Relaxed surfaces of V2B3 (Cmcm)

Miller indices refer to the conventional cell with roughly a = 3.0 Å, b = 18.3 Å, c = 3.0 Å. A slab's termination, or an adsorbate's site, needn't be the most stable one. Unless it was free, the lattice is the bulk crystal's, which may come from another functional.

A (131) slab (36 B and 24 V atoms), relaxed in r2SCAN:
60
Lattice="4.2369 0 0 1.0035 9.7036 0 0 0 25.5396" pbc="T T F"
B 2.729 1.789 7.331
B 2.729 8.566 7.449
V 0.566 2.347 7.598
B 1.639 5.76 7.593
B 1.662 0.503 7.742
V 4.786 9.413 7.805
V 3.705 6.625 7.946
B 1.593 7.408 7.866
V 2.672 3.892 8.068
B 0.546 4.564 8.069
B 0.653 1.003 9.279
B 4.851 7.863 9.37
V 2.755 1.652 9.52
B 3.786 5.071 9.522
V 2.716 8.682 9.72
V 1.658 5.893 9.867
V 0.621 3.21 10.012
B 4.84 9.487 9.98
B 3.794 6.705 10.115
B 2.742 3.855 10.25
B 2.797 0.318 11.295
B 2.756 7.168 11.414
V 0.671 0.957 11.514
B 1.706 4.378 11.559
V 4.872 7.972 11.702
V 3.818 5.197 11.848
V 2.783 2.515 12.024
B 2.753 8.793 11.978
B 1.707 6.004 12.124
B 0.664 3.144 12.244
B 1.715 9.328 13.295
B 0.672 6.468 13.415
V 2.829 0.253 13.516
B 3.862 3.679 13.561
V 2.798 7.275 13.692
V 1.743 4.5 13.837
V 0.704 1.812 14.026
B 4.909 8.094 13.98
B 3.86 5.304 14.126
B 2.815 2.45 14.244
B 3.873 8.617 15.29
B 2.821 5.767 15.425
V 1.757 9.262 15.528
B 1.775 2.985 15.559
V 0.72 6.579 15.673
V 3.9 3.79 15.82
V 2.857 1.116 16.02
B 2.83 7.401 16.018
B 1.764 4.609 16.169
B 0.723 1.766 16.261
B 1.833 7.908 17.471
V 3.943 8.58 17.471
V 2.91 5.847 17.594
V 1.829 3.059 17.735
B 0.785 5.064 17.674
B 3.95 2.266 17.797
V 0.809 0.422 17.942
B 0.74 6.712 17.946
B 3.886 3.906 18.09
B 2.883 0.98 18.208

A (111) slab (30 B and 20 V atoms), relaxed in r2SCAN with the first 17 atoms held:
50
Lattice="4.2369 0 0 -1.0778 9.2296 0 0 0 24.6753" pbc="T T F"
B -0.446 6.417 10.885
V 1.672 7.275 10.984
B -0.446 8.131 11.083
B 0.632 2.41 11.488
V 2.75 3.067 11.564
V 0.632 4.704 11.753
B 2.75 5.362 11.829
B 2.75 8.87 12.234
V 1.71 0.497 12.333
B 3.828 1.354 12.432
B 1.71 6.174 12.989
V -0.409 7.031 13.088
B 1.71 7.888 13.187
B 2.787 2.167 13.592
V 0.669 2.824 13.668
V 2.787 4.461 13.857
B 0.669 5.118 13.933
B 0.589 2.954 7.31
V 2.648 3.585 7.452
V 0.519 5.129 7.625
B 2.696 5.778 7.631
B 3.743 1.803 8.01
B 3.811 0.131 8.058
V 1.623 1.04 8.23
B 1.605 6.676 8.63
B 1.604 8.374 8.803
V -0.519 7.514 8.91
B 2.733 2.624 9.385
V 0.596 3.322 9.481
V 2.704 4.924 9.666
B 0.604 5.629 9.726
B 0.608 9.102 10.102
V 3.788 0.742 10.252
B 1.675 1.59 10.333
B 0.669 8.633 14.342
V 3.876 0.256 14.411
B 1.748 1.127 14.559
B -0.387 5.92 15.088
V 1.74 6.79 15.145
B -0.399 7.658 15.298
V 2.863 2.573 15.737
B 0.751 1.931 15.858
V 0.724 4.241 15.925
B 2.848 4.815 16.209
V 0.749 9.179 16.439
B 3.897 0.871 16.602
B 2.87 8.437 16.726
V -0.311 6.564 17.119
B 1.762 5.721 17.166
B 1.756 7.355 17.367

A (170) slab (36 B and 24 V atoms), relaxed in r2SCAN:
60
Lattice="2.9695 0 0 0 13.998 0 0 0 25.1813" pbc="T T F"
B 2.227 2.089 7.31
B 0.742 6.038 7.358
B 2.227 9.944 7.378
V 2.227 13.841 7.644
V 0.742 3.726 7.73
B 2.227 5.39 7.729
B 0.742 1.45 7.759
V 2.227 7.626 7.79
B 0.742 9.305 7.759
V 0.742 11.522 7.799
B 2.227 4.33 9.248
B 2.227 12.268 9.243
B 0.742 8.277 9.289
V 2.227 2.138 9.501
V 0.742 6.012 9.633
V 2.227 9.954 9.675
V 0.742 13.885 9.687
B 0.742 3.706 9.962
B 2.227 7.703 9.965
B 0.742 11.67 9.962
B 2.227 0.582 11.227
B 2.227 6.583 11.269
B 0.742 10.556 11.283
V 2.227 4.386 11.476
V 0.742 8.286 11.616
V 2.227 12.259 11.614
V 0.742 2.172 11.708
B 2.227 9.988 11.938
B 0.742 13.971 11.927
B 0.742 5.968 11.963
B 2.227 2.87 13.218
B 0.742 12.848 13.243
B 2.227 8.865 13.254
V 2.227 6.666 13.473
V 2.227 0.552 13.566
V 0.742 10.577 13.567
V 0.742 4.451 13.705
B 0.742 2.254 13.912
B 2.227 12.28 13.899
B 0.742 8.255 13.954
B 0.742 1.135 15.216
B 2.227 5.132 15.219
B 2.227 11.166 15.219
V 2.227 2.826 15.548
V 2.227 8.951 15.494
V 0.742 12.881 15.506
V 0.742 6.7 15.68
B 2.227 0.561 15.893
B 0.742 4.507 15.933
B 0.742 10.568 15.938
V 0.742 1.211 17.392
B 2.227 7.388 17.423
V 2.227 11.314 17.382
B 2.227 13.531 17.422
B 0.742 3.447 17.453
V 2.227 5.112 17.451
V 0.742 8.995 17.538
B 2.227 2.799 17.823
B 0.742 12.891 17.804
B 0.742 6.749 17.872

A (101) slab (60 B and 40 V atoms), relaxed in r2SCAN with the first 30 atoms held:
100
Lattice="4.2369 0 0 0 18.3374 0 0 0 25.1505" pbc="T T F"
B 1.524 3.099 11.516
V 3.642 3.76 11.516
V 1.524 5.408 11.516
B 3.642 6.07 11.516
B 3.642 9.602 11.516
V 1.524 10.464 11.516
B 3.642 11.327 11.516
B 1.524 16.179 11.516
V 3.642 17.042 11.516
B 1.524 17.904 11.516
B 2.564 0.433 12.575
V 0.446 1.295 12.575
B 2.564 2.158 12.575
B 0.446 7.011 12.575
V 2.564 7.873 12.575
B 0.446 8.736 12.575
B 0.446 12.267 12.575
V 2.564 12.929 12.575
V 0.446 14.577 12.575
B 2.564 15.239 12.575
B 3.605 3.099 13.634
V 1.487 3.76 13.634
V 3.605 5.408 13.634
B 1.487 6.07 13.634
B 1.487 9.602 13.634
V 3.605 10.464 13.634
B 1.487 11.327 13.634
B 3.605 16.179 13.634
V 1.487 17.042 13.634
B 3.605 17.904 13.634
B 1.569 16.212 7.314
B 1.568 17.856 7.303
V 3.734 17.045 7.456
B 2.682 0.523 8.063
B 2.66 15.203 8.145
V 0.56 1.224 8.435
B 2.632 2.159 8.379
B 0.497 7.038 8.376
B 0.476 8.688 8.353
B 0.506 12.344 8.366
V 2.677 12.965 8.431
V 0.533 14.586 8.383
V 2.67 7.864 8.516
B 3.724 3.126 9.24
B 1.582 6.029 9.222
B 1.587 9.622 9.2
B 1.581 11.324 9.245
V 1.6 3.748 9.433
V 3.694 5.425 9.437
V 3.707 10.461 9.42
B 3.661 16.173 9.4
V 1.553 17.042 9.443
B 3.65 17.92 9.394
B 0.484 2.177 10.437
V 2.606 14.562 10.441
B 0.482 0.441 10.456
V 2.611 1.295 10.486
B 2.586 6.995 10.462
V 0.478 7.874 10.508
B 2.572 8.747 10.456
B 2.59 12.234 10.454
V 0.489 12.94 10.48
B 0.482 15.253 10.46
B 0.422 0.418 14.72
V 2.525 1.299 14.671
B 0.411 2.152 14.687
B 2.519 7.011 14.709
V 0.402 7.873 14.707
B 2.519 8.733 14.715
B 2.526 12.257 14.69
V 0.404 12.943 14.708
V 2.52 14.568 14.673
B 0.418 15.27 14.695
B 1.47 3.069 15.749
V 3.569 3.776 15.734
V 1.439 5.387 15.735
V 1.452 10.464 15.705
V 3.533 17.046 15.727
B 3.576 6.095 15.761
B 3.596 9.592 15.759
B 3.582 11.339 15.752
B 1.421 16.181 15.909
B 1.422 17.887 15.928
V 0.361 1.365 16.715
V 0.327 14.543 16.72
B 2.55 0.442 16.781
V 2.461 7.875 16.793
V 2.475 12.923 16.769
B 2.5 15.16 16.789
B 2.481 2.097 17.024
B 0.346 7.008 16.965
B 0.341 8.711 17.015
B 0.348 12.304 17.005
V 3.502 10.467 17.701
B 3.561 3.163 17.849
V 1.386 3.804 17.778
V 3.494 5.356 17.789
B 1.438 11.295 17.837
B 1.434 6.003 17.853
B 1.454 9.646 17.861

A (151) slab (36 B and 24 V atoms), relaxed in r2SCAN:
60
Lattice="4.2369 0 0 -1.1521 10.588 0 0 0 24.9725" pbc="T T F"
B -0.515 5.808 7.311
V 0.501 3.955 7.48
B 2.636 4.591 7.699
B 0.578 8.584 7.714
V 1.545 6.606 7.851
B -0.562 7.375 7.909
B 2.772 0.848 8.14
V 2.633 9.343 8.219
B 0.521 10.132 8.324
V 0.599 1.409 8.494
V 2.72 2.85 9.13
B 1.626 4.783 9.116
B 0.59 3.433 9.541
B 2.699 7.541 9.474
V -0.492 5.528 9.581
B -0.493 10.353 9.902
B 1.633 6.274 9.99
V 0.567 8.275 9.967
V 2.762 0.33 10.284
B 2.69 9.018 10.372
B 3.78 3.699 10.924
V 0.624 1.782 11.023
B 0.598 6.471 11.346
B 2.742 2.36 11.359
V 1.657 4.447 11.378
B -0.452 5.186 11.807
V 2.72 7.203 11.78
B 1.648 9.284 11.764
V -0.479 9.863 12.109
B 0.6 7.953 12.214
B 1.704 2.63 12.759
V 2.783 0.72 12.864
B 0.656 1.299 13.209
V 3.821 3.38 13.193
B 2.756 5.397 13.166
B 1.706 4.112 13.626
V 0.647 6.135 13.595
B -0.437 8.223 13.613
V 1.68 8.801 13.95
B 2.761 6.884 14.049
B 3.851 1.564 14.6
V -0.458 10.252 14.689
V 1.738 2.308 15.005
B 0.671 4.309 14.983
B 2.797 0.23 15.07
V 2.796 5.054 15.392
B 1.714 7.15 15.431
B 3.842 3.041 15.498
V -0.416 7.733 15.843
B 0.678 5.8 15.857
V 1.705 9.174 16.478
B 1.783 0.451 16.648
V 3.909 1.239 16.753
B -0.468 9.735 16.833
B 2.866 3.208 17.063
V 0.759 3.977 17.121
B 1.727 1.999 17.258
B -0.332 5.992 17.274
V 1.803 6.628 17.493
B 2.819 4.775 17.661
